Relaxed structures from a DFT study of N on C's site in C (Fd-3m)

They can include metastable forms, forms that only their symmetry keeps from distorting, and reference structures, such as a clean host or a free molecule. Many lattices were held, and may come from another functional. Learned potentials proposed many of the starting structures, and made any amorphous part.

A supercell with the defect (215 C and 1 N atoms, charge -1), relaxed in r2SCAN:
216
Lattice="0 0 10.6793 0 -10.6793 0 10.6793 0 0" pbc="T T T"
C 0.441 -10.244 0.442
C 4.003 -10.237 0.444
C 7.561 -10.231 0.446
C 2.212 -8.475 0.432
C 9.335 -8.459 0.442
C 5.769 -8.443 0.445
C 0.425 -6.687 0.432
C 3.941 -6.7 0.419
C 7.557 -6.671 0.448
C 2.197 -4.959 0.419
C 9.342 -4.897 0.444
C 0.456 -3.13 0.445
C 2.228 -1.343 0.448
C 9.348 -1.339 0.446
C 5.772 -4.889 0.464
C 4.01 -3.129 0.463
C 7.567 -3.11 0.451
C 5.789 -1.332 0.451
N 2.911 -5.984 1.136
C 10.224 -9.355 1.333
C 3.11 -9.35 1.33
C 6.667 -9.336 1.336
C 1.3 -7.599 1.325
C 8.449 -7.564 1.334
C 4.869 -7.545 1.341
C 6.667 -5.779 1.341
C 10.229 -5.79 1.33
C 1.353 -4.03 1.34
C 8.456 -4.004 1.337
C 3.12 -2.233 1.34
C 6.696 -2.203 1.344
C 10.242 -2.232 1.336
C 1.336 -0.451 1.334
C 4.895 -0.443 1.337
C 8.459 -0.441 1.338
C 4.914 -3.986 1.384
C 2.224 -10.237 2.223
C 5.784 -10.229 2.226
C 9.343 -10.236 2.223
C 0.427 -8.473 2.217
C 4 -8.449 2.22
C 7.559 -8.448 2.226
C 2.197 -6.701 2.16
C 5.772 -6.655 2.23
C 9.342 -6.675 2.223
C 0.45 -4.899 2.22
C 7.568 -4.89 2.229
C 2.245 -3.129 2.229
C 5.816 -3.083 2.226
C 9.35 -3.116 2.226
C 0.451 -1.341 2.226
C 4.01 -1.332 2.229
C 7.577 -1.322 2.225
C 4.175 -4.729 2.39
C 1.332 -9.346 3.109
C 4.893 -9.337 3.113
C 8.453 -9.341 3.114
C 6.669 -7.553 3.114
C 10.233 -7.567 3.109
C 3.12 -7.545 3.089
C 1.353 -5.78 3.09
C 8.456 -5.782 3.115
C 4.914 -5.735 3.133
C 3.165 -3.987 3.133
C 6.689 -3.995 3.125
C 10.241 -4.006 3.113
C 1.346 -2.231 3.113
C 4.904 -2.21 3.124
C 8.463 -2.22 3.117
C 3.117 -0.443 3.115
C 6.679 -0.436 3.117
C 10.238 -0.446 3.114
C 0.447 -10.235 4.003
C 4.006 -10.229 4.003
C 7.566 -10.229 4.006
C 9.344 -8.453 4.003
C 2.225 -8.444 3.989
C 5.784 -8.446 4.004
C 0.456 -6.674 3.989
C 4.01 -6.656 3.99
C 7.567 -6.669 4.009
C 2.244 -4.89 3.99
C 5.816 -4.893 4.036
C 9.35 -4.893 4.004
C 0.454 -3.116 4.003
C 4.006 -3.085 4.034
C 7.575 -3.11 4.009
C 2.231 -1.333 4.008
C 5.79 -1.325 4.009
C 9.35 -1.333 4.006
C 3.116 -9.336 4.887
C 6.675 -9.338 4.895
C 10.235 -9.344 4.891
C 1.338 -7.561 4.885
C 4.894 -7.553 4.889
C 8.456 -7.562 4.893
C 3.12 -5.78 4.887
C 6.696 -5.776 4.917
C 10.242 -5.783 4.887
C 1.346 -4.006 4.888
C 4.904 -3.996 4.909
C 8.463 -4.002 4.899
C 3.124 -2.204 4.915
C 6.679 -2.22 4.899
C 10.241 -2.225 4.895
C 1.337 -0.444 4.893
C 4.898 -0.436 4.899
C 8.457 -0.442 4.895
C 2.226 -10.231 5.781
C 5.786 -10.228 5.786
C 9.346 -10.233 5.784
C 0.446 -8.454 5.777
C 7.565 -8.451 5.784
C 4.006 -8.448 5.779
C 2.228 -6.671 5.777
C 5.789 -6.669 5.787
C 9.348 -6.674 5.781
C 0.451 -4.894 5.779
C 4.01 -4.891 5.787
C 7.577 -4.894 5.797
C 2.231 -3.111 5.787
C 5.79 -3.11 5.794
C 9.35 -3.114 5.786
C 0.449 -1.335 5.784
C 4.006 -1.323 5.797
C 7.567 -1.332 5.787
C 1.334 -9.345 6.668
C 4.894 -9.341 6.673
C 8.453 -9.343 6.674
C 3.114 -7.563 6.669
C 6.673 -7.562 6.676
C 10.233 -7.565 6.668
C 1.336 -5.785 6.669
C 4.895 -5.782 6.676
C 8.459 -5.782 6.679
C 3.117 -4.004 6.676
C 6.679 -4.002 6.683
C 10.238 -4.006 6.673
C 1.337 -2.226 6.675
C 4.898 -2.22 6.683
C 8.457 -2.224 6.677
C 3.118 -0.441 6.678
C 6.675 -0.442 6.677
C 10.235 -0.446 6.673
C 0.445 -10.237 7.561
C 4.004 -10.236 7.563
C 7.564 -10.233 7.565
C 2.222 -8.459 7.555
C 5.783 -8.453 7.564
C 9.342 -8.455 7.562
C 0.441 -6.677 7.555
C 4.003 -6.675 7.561
C 7.561 -6.673 7.568
C 2.225 -4.897 7.562
C 5.784 -4.893 7.57
C 9.343 -4.896 7.563
C 0.447 -3.117 7.564
C 4.006 -3.116 7.57
C 7.566 -3.114 7.57
C 2.226 -1.339 7.567
C 5.786 -1.333 7.57
C 9.346 -1.336 7.565
C 3.112 -9.354 8.444
C 1.328 -7.571 8.441
C 3.11 -5.789 8.449
C 10.224 -5.787 8.444
C 6.671 -9.343 8.455
C 10.231 -9.348 8.451
C 4.889 -7.567 8.453
C 8.448 -7.565 8.454
C 6.667 -5.783 8.463
C 1.332 -4.011 8.453
C 4.894 -4.006 8.461
C 8.453 -4.006 8.458
C 3.116 -2.233 8.462
C 6.675 -2.225 8.461
C 10.235 -2.228 8.455
C 1.334 -0.451 8.453
C 4.894 -0.446 8.458
C 8.453 -0.446 8.455
C 2.222 -10.243 9.34
C 5.783 -10.234 9.346
C 9.342 -10.237 9.344
C 0.439 -8.461 9.338
C 3.998 -8.472 9.326
C 7.558 -8.454 9.345
C 2.212 -6.687 9.324
C 9.335 -6.677 9.34
C 0.427 -4.902 9.325
C 4 -4.899 9.35
C 9.344 -3.116 9.346
C 0.446 -1.342 9.345
C 7.565 -1.335 9.348
C 5.769 -6.674 9.355
C 7.559 -4.893 9.35
C 2.225 -3.13 9.355
C 5.784 -3.116 9.353
C 4.006 -1.341 9.35
C 1.328 -9.357 10.227
C 4.889 -9.345 10.232
C 8.448 -9.345 10.234
C 3.106 -7.599 10.2
C 6.665 -7.561 10.238
C 10.221 -7.571 10.227
C 1.3 -5.794 10.2
C 8.449 -5.785 10.235
C 6.669 -4.005 10.245
C 10.233 -4.011 10.231
C 1.338 -2.235 10.238
C 4.894 -2.23 10.245
C 8.456 -2.226 10.237
C 3.114 -0.451 10.235
C 10.233 -0.451 10.234
C 6.673 -0.444 10.237
C 4.869 -5.779 10.254
C 3.12 -4.03 10.253
